Relaxed structures from a DFT study of an adatom of F on free-standing monolayer 2H-MoS2

They can include metastable forms and reference structures, such as a clean host or a free molecule. Learned potentials proposed many of the starting structures, and made any amorphous part.

A slab (FMo36S72, charge -1), relaxed in rev-vdW-DF2:
109
Lattice="19.0201 0 0 -9.5101 16.4719 0 0 0 19" pbc="T T F"
S 0 1.829 7.083
S 3.165 1.834 7.076
S 6.338 1.829 7.082
S 9.51 1.828 7.084
S 12.683 1.829 7.082
S 15.856 1.835 7.077
S -1.582 4.577 7.087
S 1.583 4.577 7.087
S 4.752 4.578 7.084
S 7.924 4.577 7.084
S 11.097 4.577 7.084
S 14.268 4.578 7.085
S -3.168 7.323 7.089
S 0 7.322 7.09
S 3.168 7.323 7.089
S 6.337 7.323 7.085
S 9.51 7.324 7.083
S 12.683 7.323 7.085
S -4.754 10.068 7.088
S -1.584 10.066 7.091
S 1.584 10.066 7.091
S 4.753 10.068 7.088
S 7.919 10.069 7.078
S 11.1 10.069 7.078
S -6.342 12.812 7.085
S -3.171 12.808 7.088
S 0 12.809 7.089
S 3.17 12.808 7.088
S 6.341 12.812 7.084
S 9.51 12.82 7.076
S -4.755 15.549 7.077
S 4.755 15.55 7.078
S -7.933 15.552 7.075
S -1.585 15.553 7.085
S 1.585 15.553 7.085
S 7.932 15.552 7.075
Mo 4.751 2.744 8.647
Mo 7.924 2.744 8.65
Mo 11.097 2.744 8.65
Mo 14.269 2.745 8.647
Mo 7.923 8.24 8.648
Mo 11.096 8.24 8.649
Mo 9.509 10.991 8.633
Mo -6.348 16.468 8.632
Mo -3.173 16.469 8.647
Mo 3.173 16.469 8.648
Mo 6.348 16.468 8.633
Mo -1.582 2.745 8.651
Mo 1.583 2.744 8.651
Mo -3.168 5.491 8.654
Mo 0 5.492 8.656
Mo 3.169 5.491 8.654
Mo 6.338 5.492 8.652
Mo 9.51 5.492 8.65
Mo 12.682 5.492 8.652
Mo -4.754 8.237 8.655
Mo -1.585 8.236 8.658
Mo 1.584 8.236 8.658
Mo 4.754 8.237 8.655
Mo -6.341 10.984 8.653
Mo -3.17 10.981 8.657
Mo 0 10.98 8.659
Mo 3.169 10.981 8.657
Mo 6.34 10.984 8.652
Mo -4.758 13.725 8.652
Mo -1.586 13.724 8.655
Mo 1.586 13.725 8.655
Mo 4.757 13.725 8.652
Mo 7.933 13.732 8.654
Mo 11.086 13.732 8.654
Mo 0 16.469 8.652
Mo 9.51 16.463 8.652
S 0.001 1.821 10.22
S 3.164 1.818 10.213
S 6.335 1.828 10.214
S 9.51 1.83 10.217
S 12.685 1.828 10.214
S 15.857 1.819 10.213
S -1.584 4.572 10.222
S 1.585 4.572 10.221
S 4.754 4.572 10.219
S 7.925 4.575 10.217
S 11.095 4.576 10.217
S 14.267 4.572 10.219
S -3.171 7.32 10.224
S 0 7.32 10.226
S 3.171 7.32 10.223
S 6.342 7.324 10.22
S 9.51 7.326 10.215
S 12.677 7.324 10.219
S -4.759 10.069 10.223
S -1.586 10.066 10.226
S 1.585 10.066 10.226
S 4.758 10.069 10.223
S 7.932 10.078 10.215
S 11.086 10.078 10.214
S -6.349 12.816 10.221
S -3.174 12.813 10.223
S 0 12.813 10.224
S 3.174 12.813 10.223
S 6.348 12.816 10.221
S 9.51 12.831 10.234
S -7.94 15.549 10.231
S 7.94 15.549 10.231
S -4.77 15.558 10.213
S -1.59 15.557 10.219
S 1.589 15.557 10.219
S 4.769 15.558 10.213
F 9.513 14.639 11.925

A slab (FMo81S162, charge -1), relaxed in r2SCAN+rVV10:
244
Lattice="28.5506 0 0 -14.2753 24.7256 0 0 0 19" pbc="T T F"
S 0 1.832 7.127
S 3.167 1.837 7.12
S 6.342 1.83 7.129
S 9.516 1.829 7.136
S 12.689 1.829 7.139
S 15.862 1.829 7.139
S 19.035 1.829 7.136
S 22.209 1.83 7.129
S 25.385 1.837 7.121
S -1.583 4.582 7.133
S 1.584 4.582 7.133
S 4.755 4.582 7.132
S 7.928 4.579 7.136
S 11.102 4.578 7.138
S 14.275 4.578 7.139
S 17.449 4.578 7.138
S 20.622 4.579 7.136
S 23.796 4.582 7.133
S -3.17 7.329 7.139
S 0 7.33 7.14
S 3.17 7.329 7.139
S 6.342 7.328 7.139
S 9.515 7.327 7.139
S 12.688 7.327 7.139
S 15.862 7.327 7.139
S 19.036 7.327 7.139
S 22.209 7.328 7.139
S -4.756 10.075 7.143
S -1.585 10.076 7.144
S 1.585 10.076 7.144
S 4.756 10.075 7.143
S 7.928 10.075 7.141
S 11.101 10.075 7.139
S 14.275 10.075 7.138
S 17.449 10.075 7.139
S 20.622 10.075 7.141
S -6.342 12.822 7.143
S -3.171 12.822 7.145
S 0 12.822 7.146
S 3.171 12.822 7.145
S 6.342 12.822 7.143
S 9.514 12.822 7.139
S 12.688 12.823 7.136
S 15.863 12.823 7.136
S 19.037 12.822 7.139
S -7.927 15.569 7.14
S -4.756 15.567 7.144
S -1.585 15.567 7.146
S 1.585 15.567 7.146
S 4.756 15.567 7.144
S 7.927 15.569 7.14
S 11.099 15.57 7.133
S 14.275 15.571 7.13
S 17.451 15.57 7.133
S -9.514 18.317 7.135
S -6.342 18.314 7.14
S -3.171 18.313 7.144
S 0 18.313 7.145
S 3.171 18.313 7.144
S 6.341 18.313 7.14
S 9.513 18.317 7.135
S 12.682 18.318 7.121
S 15.868 18.318 7.122
S -11.104 21.062 7.129
S -7.93 21.059 7.134
S -4.757 21.059 7.14
S -1.586 21.06 7.143
S 1.586 21.06 7.143
S 4.757 21.06 7.139
S 7.93 21.059 7.134
S 11.103 21.063 7.128
S 14.275 21.072 7.117
S -12.697 23.804 7.116
S -9.516 23.802 7.121
S -6.344 23.805 7.133
S -3.172 23.807 7.139
S 0 23.807 7.141
S 3.172 23.807 7.139
S 6.344 23.805 7.133
S 9.516 23.802 7.121
S 12.696 23.805 7.116
Mo 12.688 -0.002 8.695
Mo 15.862 -0.002 8.695
Mo 19.036 -0.002 8.692
Mo -1.583 2.746 8.684
Mo 1.584 2.746 8.683
Mo 4.754 2.745 8.681
Mo 7.927 2.745 8.688
Mo 11.101 2.746 8.693
Mo 14.275 2.746 8.694
Mo 17.45 2.746 8.693
Mo 20.624 2.745 8.688
Mo 23.797 2.746 8.681
Mo -3.17 5.495 8.691
Mo 0 5.496 8.691
Mo 3.17 5.494 8.691
Mo 6.341 5.493 8.692
Mo 9.514 5.494 8.693
Mo 12.688 5.494 8.694
Mo 15.862 5.494 8.694
Mo 19.036 5.494 8.693
Mo 22.209 5.493 8.692
Mo -4.757 8.242 8.696
Mo -1.585 8.243 8.697
Mo 1.585 8.243 8.697
Mo 4.757 8.242 8.696
Mo 7.929 8.242 8.695
Mo 11.102 8.243 8.694
Mo 14.275 8.243 8.694
Mo 17.449 8.243 8.694
Mo 20.622 8.242 8.695
Mo -6.343 10.99 8.698
Mo -3.171 10.99 8.7
Mo 0 10.99 8.701
Mo 3.171 10.99 8.7
Mo 6.343 10.99 8.698
Mo 9.516 10.991 8.695
Mo 12.689 10.992 8.693
Mo 15.862 10.992 8.693
Mo 19.035 10.991 8.695
Mo -7.929 13.738 8.696
Mo -4.757 13.737 8.7
Mo -1.586 13.737 8.702
Mo 1.586 13.737 8.702
Mo 4.757 13.737 8.7
Mo 7.929 13.738 8.696
Mo 11.102 13.74 8.691
Mo 14.275 13.741 8.688
Mo 17.449 13.74 8.691
Mo -9.516 16.486 8.691
Mo -6.343 16.484 8.698
Mo -3.171 16.483 8.701
Mo 0 16.483 8.702
Mo 3.171 16.483 8.701
Mo 6.343 16.484 8.698
Mo 9.516 16.486 8.691
Mo 12.688 16.489 8.682
Mo 15.862 16.489 8.682
Mo -11.104 19.234 8.685
Mo -7.93 19.23 8.693
Mo -4.758 19.23 8.698
Mo -1.586 19.23 8.7
Mo 1.586 19.23 8.7
Mo 4.758 19.23 8.697
Mo 7.929 19.23 8.692
Mo 11.103 19.234 8.685
Mo 14.274 19.241 8.663
Mo -9.52 21.976 8.684
Mo -6.346 21.976 8.691
Mo -3.173 21.976 8.696
Mo 0 21.977 8.698
Mo 3.173 21.976 8.696
Mo 6.346 21.976 8.691
Mo 9.52 21.977 8.685
Mo 12.697 21.984 8.684
Mo 15.852 21.984 8.684
Mo -11.112 24.721 8.661
Mo -7.935 24.722 8.681
Mo -4.761 24.722 8.691
Mo 7.935 24.722 8.682
Mo 11.111 24.722 8.662
Mo 14.275 24.716 8.682
S 0.001 1.821 10.24
S 3.165 1.817 10.233
S 6.335 1.826 10.238
S 9.511 1.829 10.245
S 12.687 1.831 10.249
S 15.863 1.831 10.249
S 19.04 1.829 10.246
S 22.215 1.827 10.238
S 25.387 1.818 10.233
S -1.584 4.573 10.244
S 1.585 4.573 10.244
S 4.754 4.571 10.243
S 7.926 4.575 10.246
S 11.1 4.577 10.248
S 14.275 4.578 10.249
S 17.45 4.577 10.248
S 20.625 4.575 10.246
S 23.797 4.572 10.243
S -3.171 7.323 10.25
S 3.171 7.323 10.25
S 6.342 7.323 10.25
S 9.515 7.325 10.249
S 12.689 7.326 10.249
S 15.862 7.326 10.249
S 19.035 7.325 10.249
S 22.208 7.323 10.25
S 11.103 10.075 10.249
S 14.275 10.076 10.248
S 17.447 10.075 10.249
S 9.518 12.824 10.25
S 12.69 12.827 10.245
S 15.86 12.827 10.245
S 19.032 12.824 10.25
S 11.107 15.576 10.244
S 14.275 15.578 10.239
S 17.443 15.576 10.244
S -9.522 18.32 10.245
S 9.521 18.32 10.245
S 12.697 18.33 10.235
S 15.851 18.33 10.234
S -11.113 21.068 10.241
S -7.938 21.064 10.245
S 4.762 21.063 10.25
S 7.937 21.064 10.245
S 11.113 21.068 10.241
S 14.275 21.079 10.249
S -12.702 23.803 10.247
S -9.534 23.811 10.233
S -6.354 23.809 10.244
S -3.176 23.809 10.25
S 3.176 23.809 10.25
S 6.354 23.809 10.244
S 9.534 23.811 10.233
S 12.702 23.803 10.246
S 0 7.324 10.251
S -4.758 10.072 10.254
S -1.586 10.072 10.255
S 1.586 10.072 10.255
S 4.758 10.072 10.254
S 7.931 10.073 10.251
S 20.62 10.073 10.251
S -6.345 12.822 10.254
S -3.173 12.821 10.257
S 0 12.82 10.258
S 3.173 12.821 10.257
S 6.345 12.822 10.254
S -7.933 15.571 10.251
S -4.759 15.569 10.255
S -1.586 15.568 10.258
S 1.586 15.568 10.258
S 4.759 15.569 10.255
S 7.933 15.571 10.251
S -6.347 18.316 10.252
S -3.173 18.316 10.255
S 0 18.316 10.257
S 3.173 18.316 10.255
S 6.346 18.316 10.252
S -4.762 21.063 10.251
S -1.587 21.063 10.254
S 1.587 21.063 10.254
S 0 23.81 10.251
F 14.278 22.89 11.884
